Relaxed point defects in In2AlSb3 (I-4m2)

Each is one defect in a periodic cell, named by the atoms that it adds and removes. Nearby atoms may have rearranged, and its site needn't be the most stable one. Unless it was free, the lattice is the bulk crystal's, which may come from another functional.

One interstitial Si atom (Al9In18Sb27Si), relaxed in r2SCAN+rVV10:
55
Lattice="13.5564 0 0 0 13.5564 0 6.7782 6.7782 9.607" pbc="T T T"
Al 13.551 0.03 0.023
Al 4.466 0.064 0
Al 9.032 4.539 0.004
Al 4.519 4.566 0.033
Al 13.549 4.557 0.046
Al 13.533 9.049 0.026
Al 4.469 9.065 0.013
Si 10.134 11.308 0.85
Sb 6.736 8.926 1.427
Sb 6.759 13.647 1.368
Sb 2.257 4.497 1.484
Sb 6.783 4.505 1.478
Sb 11.275 4.513 1.503
Sb 2.231 9.016 1.484
Sb 11.285 9 1.519
Sb 2.244 13.517 1.484
Sb 11.317 13.576 1.536
In 7.859 11.295 2.422
In 15.761 2.228 3.145
In 6.687 2.248 3.167
In 6.696 6.731 3.193
In 15.778 6.751 3.153
In 2.577 11.263 3.165
In 11.175 2.309 3.258
In 11.193 6.706 3.267
In 11.527 11.252 3.444
Sb 5.076 11.252 4.45
Sb 4.449 6.788 4.849
Sb 13.508 6.8 4.813
Sb 4.437 15.743 4.83
Sb 13.5 15.789 4.817
Sb 8.929 6.783 4.892
Sb 9.148 11.286 4.915
Sb 13.88 11.265 4.878
Sb 8.91 15.827 4.882
In 4.548 9.203 6.307
In 4.52 13.312 6.299
In 13.334 4.529 6.407
In 17.987 18.035 6.436
In 13.518 9.03 6.529
In 13.504 13.527 6.494
In 8.947 13.558 6.534
In 8.936 9.035 6.56
In 8.877 18.083 6.556
Sb 15.869 9.142 8.046
Sb 15.849 13.486 8.044
Sb 15.692 18.104 8.064
Sb 6.665 9.08 8.199
Sb 11.234 9.097 8.168
Sb 6.664 13.568 8.172
Sb 11.247 13.587 8.161
Sb 6.616 18.095 8.211
Sb 11.173 18.116 8.186
Al 15.781 6.937 9.53
Al 15.736 15.691 9.525

One interstitial Si atom (Al9In18Sb27Si, charge -2), loosely relaxed in r2SCAN+rVV10:
55
Lattice="13.5564 0 0 0 13.5564 0 6.7782 6.7782 9.607" pbc="T T T"
Al 4.497 4.528 0.004
Al 0.033 13.56 0.031
Al 4.59 0.107 0.102
Al 9.087 0.084 0.085
Al 9.075 4.652 0.054
Al 4.352 8.863 0.055
Al 9.283 8.984 0.232
Sb 6.64 9.758 0.834
Sb 6.755 4.657 1.447
Sb 11.716 8.991 1.356
Sb 2.258 4.477 1.518
Sb 11.371 4.522 1.459
Sb 2.291 13.553 1.525
Sb 11.357 13.601 1.544
Sb 2.243 8.999 1.604
Sb 6.83 13.879 1.571
Si 8.513 8.421 2.511
In 6.463 7.06 2.922
In 6.526 11.517 3.043
In 11.38 6.809 3.128
In 11.328 11.224 3.062
In 11.183 2.32 3.238
In 15.708 6.709 3.246
In 15.713 11.308 3.231
In 15.754 15.794 3.24
In 6.831 2.552 3.301
Sb 8.858 10.481 4.208
Sb 9.006 6.444 4.598
Sb 4.466 6.829 4.85
Sb 4.432 11.366 4.883
Sb 13.456 11.369 4.913
Sb 4.503 15.887 4.86
Sb 13.49 15.863 4.899
Sb 13.515 6.747 4.972
Sb 9.01 15.728 4.998
In 9.108 12.962 5.985
In 9.029 8.631 6.381
In 13.537 9.074 6.538
In 18.055 9.083 6.527
In 18.162 18.133 6.548
In 13.472 13.63 6.623
In 18.135 13.637 6.559
In 9.371 18.086 6.561
In 13.672 18.051 6.663
Sb 6.983 13.521 7.995
Sb 6.816 9.03 8.134
Sb 11.218 9.045 8.144
Sb 11.088 13.492 8.106
Sb 6.951 18.118 8.105
Sb 15.8 9.135 8.225
Sb 15.825 13.668 8.184
Sb 15.971 18.098 8.314
Sb 11.451 18.077 8.404
Al 7.052 15.79 9.439
Al 6.835 11.333 9.561

One interstitial Si atom (Al9In18Sb27Si, charge -1, atomic moments summing to 0.4 μB), loosely relaxed in r2SCAN+rVV10:
55
Lattice="13.5564 0 0 0 13.5564 0 6.7782 6.7782 9.607" pbc="T T T"
Al 4.528 4.436 0.012
Al 0.038 4.498 0.029
Al 9.092 4.518 0.042
Al 0.074 13.543 0.007
Al 4.614 13.511 0.045
Al 9.098 13.53 0.058
Al 9.149 9.041 0.223
Sb 6.494 10.106 0.513
Sb 6.792 4.412 1.446
Sb 11.536 8.998 1.444
Sb 2.289 4.438 1.505
Sb 11.348 4.464 1.514
Sb 2.333 13.506 1.487
Sb 11.384 13.5 1.491
Sb 2.252 8.972 1.586
Sb 6.853 13.472 1.572
Si 7.969 8.843 2.431
In 6.517 6.821 2.838
In 15.776 6.674 3.218
In 11.327 6.766 3.157
In 11.36 11.221 3.16
In 2.296 11.275 3.201
In 2.274 15.738 3.206
In 11.286 15.741 3.192
In 6.814 15.757 3.189
In 6.871 11.161 3.308
Sb 8.919 6.912 4.582
Sb 4.527 6.747 4.806
Sb 13.535 6.733 4.877
Sb 4.552 11.274 4.878
Sb 13.599 11.305 4.877
Sb 9.171 11.363 4.92
Sb 4.55 15.799 4.853
Sb 13.562 15.796 4.859
Sb 9.049 15.872 4.874
In 9.077 4.751 6.307
In 9.065 9 6.449
In 13.571 9.017 6.505
In 18.063 8.983 6.503
In 9.071 13.605 6.522
In 18.077 13.559 6.547
In 18.143 18.074 6.507
In 13.585 13.562 6.559
In 13.604 18.037 6.56
Sb 6.804 9.028 8.148
Sb 6.891 18.092 8.109
Sb 11.215 18.124 8.068
Sb 11.293 8.974 8.162
Sb 15.819 9.02 8.207
Sb 11.3 13.495 8.205
Sb 6.811 13.557 8.191
Sb 15.917 18.042 8.201
Sb 15.826 13.605 8.273
Al 11.041 15.786 9.513
Al 6.933 15.855 9.589

One interstitial Si atom (Al9In18Sb27Si, charge +1, atomic moments summing to 0.4 μB), loosely relaxed in r2SCAN+rVV10:
55
Lattice="13.5564 0 0 0 13.5564 0 6.7782 6.7782 9.607" pbc="T T T"
Al 9.063 4.542 0.007
Al 4.551 4.566 0.011
Al 13.571 4.551 0.023
Si 9.627 11.357 1.263
Sb 2.294 9.007 1.441
Sb 6.822 8.978 1.408
Sb 11.354 13.472 1.448
Sb 6.79 13.576 1.416
Sb 2.283 4.489 1.451
Sb 6.81 4.503 1.457
Sb 11.309 4.48 1.477
Sb 11.328 9.046 1.472
Sb 2.281 13.531 1.454
In 6.968 11.272 3.033
In 2.226 2.231 3.126
In 6.729 2.248 3.135
In 2.246 6.747 3.115
In 6.771 6.748 3.14
In 2.397 11.261 3.099
In 11.244 6.733 3.171
In 11.209 15.775 3.171
In 11.497 11.224 3.417
Sb 4.682 11.282 4.717
Sb 4.502 6.783 4.777
Sb 9.004 6.8 4.83
Sb 13.54 6.779 4.762
Sb 4.475 15.789 4.797
Sb 8.965 15.797 4.825
Sb 13.519 15.785 4.772
Sb 9.093 11.291 4.882
Sb 13.805 11.269 4.913
In 13.442 4.516 6.391
In 4.522 9.052 6.41
In 18.061 13.502 6.417
In 9.02 18.074 6.445
In 18.074 18.07 6.419
In 8.985 9.024 6.535
In 13.519 8.972 6.5
In 8.98 13.563 6.519
In 13.514 13.57 6.485
Sb 15.823 9.113 8.091
Sb 15.812 13.532 8.103
Sb 6.756 18.092 8.105
Sb 11.256 18.125 8.142
Sb 15.774 18.113 8.055
Sb 6.711 9.067 8.179
Sb 11.265 9.092 8.161
Sb 6.706 13.586 8.174
Sb 11.269 13.593 8.153
Al 15.805 6.882 9.537
Al 15.843 15.789 9.516
Al 6.839 6.77 9.561
Al 11.297 6.832 9.59
Al 6.818 15.87 9.59
Al 11.324 15.862 9.582

One interstitial Si atom (Al25In50Sb75Si, charge +2), relaxed in r2SCAN+rVV10:
151
Lattice="-11.297 -11.297 -9.607 -11.297 11.297 -9.607 11.297 -11.297 -9.607" pbc="T T T"
In -9.013 -13.561 -25.679
In -9.021 -9.025 -25.681
In -13.556 -8.908 -25.571
Sb -6.769 -13.556 -24.012
Sb -11.262 -9.043 -23.996
Sb -6.771 -9.04 -24.018
In -6.775 -15.811 -22.351
In -6.774 -11.296 -22.355
In -6.799 -6.791 -22.355
In -11.292 -11.294 -22.326
In -15.815 -6.766 -22.349
In -11.301 -6.767 -22.345
Sb -4.515 -15.807 -20.678
Sb -9.022 -11.294 -20.672
Sb -4.515 -11.3 -20.68
Sb -13.558 -6.773 -20.679
Sb -9.042 -6.775 -20.674
Sb -4.527 -6.801 -20.695
Sb -18.063 -2.256 -20.662
Sb -13.556 -2.256 -20.677
Sb -9.053 -2.255 -20.662
Sb -4.565 -2.251 -20.704
Al -4.525 -18.054 -19.213
Al -9.025 -13.55 -19.212
Al -4.513 -13.551 -19.213
Al -13.55 -9.026 -19.214
Al -9.033 -9.034 -19.213
Al -4.524 -9.047 -19.215
Al -4.574 -4.574 -19.214
Al -18.054 -4.525 -19.214
Al -13.55 -4.514 -19.214
Al -9.046 -4.523 -19.21
Si -2.283 -2.272 -19.206
Sb -2.256 -18.062 -17.763
Sb -2.254 -9.051 -17.766
Sb -11.293 -9.022 -17.754
Sb -6.775 -9.044 -17.752
Sb -6.771 -13.557 -17.748
Sb -2.255 -13.554 -17.75
Sb -2.251 -4.563 -17.724
Sb -15.806 -4.515 -17.75
Sb -11.299 -4.514 -17.747
Sb -6.8 -4.525 -17.731
Sb -20.301 0.004 -17.734
Sb -15.805 -0.003 -17.747
Sb -11.296 -0.004 -17.746
Sb -6.8 0.006 -17.732
Sb -2.251 0.04 -17.723
In -6.768 -15.813 -16.078
In -2.26 -15.804 -16.065
In 2.247 -15.817 -16.08
In -11.295 -11.292 -16.1
In -6.769 -11.302 -16.079
In -2.261 -11.31 -16.062
In 2.246 -11.302 -16.08
In -15.811 -6.774 -16.076
In -11.296 -6.773 -16.072
In -6.791 -6.799 -16.073
In 2.279 -6.799 -16.07
In -15.813 -2.261 -16.071
In -11.303 -2.26 -16.069
In -6.799 -2.261 -16.069
In -15.813 2.256 -16.074
In -11.298 2.255 -16.071
In -6.793 2.276 -16.074
In -2.256 -6.918 -15.96
In -2.256 -2.261 -15.933
Sb -4.519 -15.814 -14.41
Sb 0.001 -15.819 -14.41
Sb 4.524 -15.845 -14.429
Sb -9.045 -11.262 -14.428
Sb -4.522 -11.295 -14.409
Sb 0.001 -11.296 -14.41
Sb 4.525 -11.259 -14.431
Sb -13.556 -6.769 -14.415
Sb -9.04 -6.771 -14.409
Sb -4.549 -6.772 -14.391
Sb 0.037 -6.772 -14.389
Sb 4.531 -6.766 -14.41
Sb -13.558 -2.26 -14.41
Sb -9.047 -2.259 -14.406
Sb -4.564 -2.26 -14.377
Sb 0.051 -2.26 -14.377
Sb -13.557 2.249 -14.413
Sb -9.042 2.258 -14.41
Sb -4.552 2.255 -14.391
In 4.376 -13.552 -12.86
In -8.917 -13.553 -12.847
In -4.51 -13.556 -12.754
In -0.015 -13.557 -12.757
In -13.559 -0.006 -12.751
In -13.559 4.497 -12.75
In -0.005 -9.05 -12.74
In -13.561 -9.015 -12.749
In -9.024 -9.02 -12.745
In -4.519 -9.048 -12.74
In 4.498 -9.017 -12.75
In -13.558 -4.516 -12.749
In -9.042 -4.516 -12.745
In -4.522 -4.523 -12.717
In 0.004 -4.522 -12.717
In -9.044 0.001 -12.749
In -4.522 0.004 -12.72
In -9.022 4.508 -12.747
Sb -11.293 -9.006 -11.087
Sb -6.774 -9.033 -11.067
Sb -2.26 -9.037 -11.072
Sb 2.255 -9.031 -11.07
Sb 6.768 -9.003 -11.088
Sb -11.301 -4.51 -11.071
Sb -6.789 -4.518 -11.062
Sb -2.258 -4.519 -11.059
Sb 2.272 -4.516 -11.062
Sb -11.302 0.001 -11.074
Sb -6.789 0.003 -11.068
Sb -2.258 0.005 -11.063
Sb -11.291 4.496 -11.089
Sb -6.773 4.519 -11.069
Sb -11.264 9.044 -11.092
Al -6.756 -11.282 -9.606
Al -2.252 -11.291 -9.605
Al 2.252 -11.279 -9.605
Al -11.229 -11.23 -9.606
Al 6.727 -11.223 -9.602
Al -11.283 -6.759 -9.608
Al -6.773 -6.773 -9.606
Al -2.253 -6.78 -9.605
Al 2.262 -6.772 -9.605
Al -11.291 -2.252 -9.608
Al -6.78 -2.253 -9.608
Al -2.253 -2.254 -9.606
Al -11.279 2.252 -9.608
Al -6.772 2.263 -9.608
Al -11.224 6.726 -9.611
Sb -4.518 -2.257 -8.154
Sb -4.516 2.273 -8.15
Sb -9.033 -6.775 -8.145
Sb -4.516 -6.788 -8.149
Sb 0.004 -6.788 -8.145
Sb 4.52 -6.772 -8.143
Sb -9.036 -2.26 -8.141
Sb 0.006 -2.258 -8.15
Sb -9.03 2.255 -8.143
Sb -9.003 6.768 -8.125
In -4.524 -4.521 -6.496
In 0.004 -4.521 -6.491
In -4.523 0.005 -6.496
Sb -2.261 -4.565 -4.836
Sb 2.255 -4.546 -4.82
Sb -2.262 0.048 -4.835
In -2.261 -2.259 -3.277
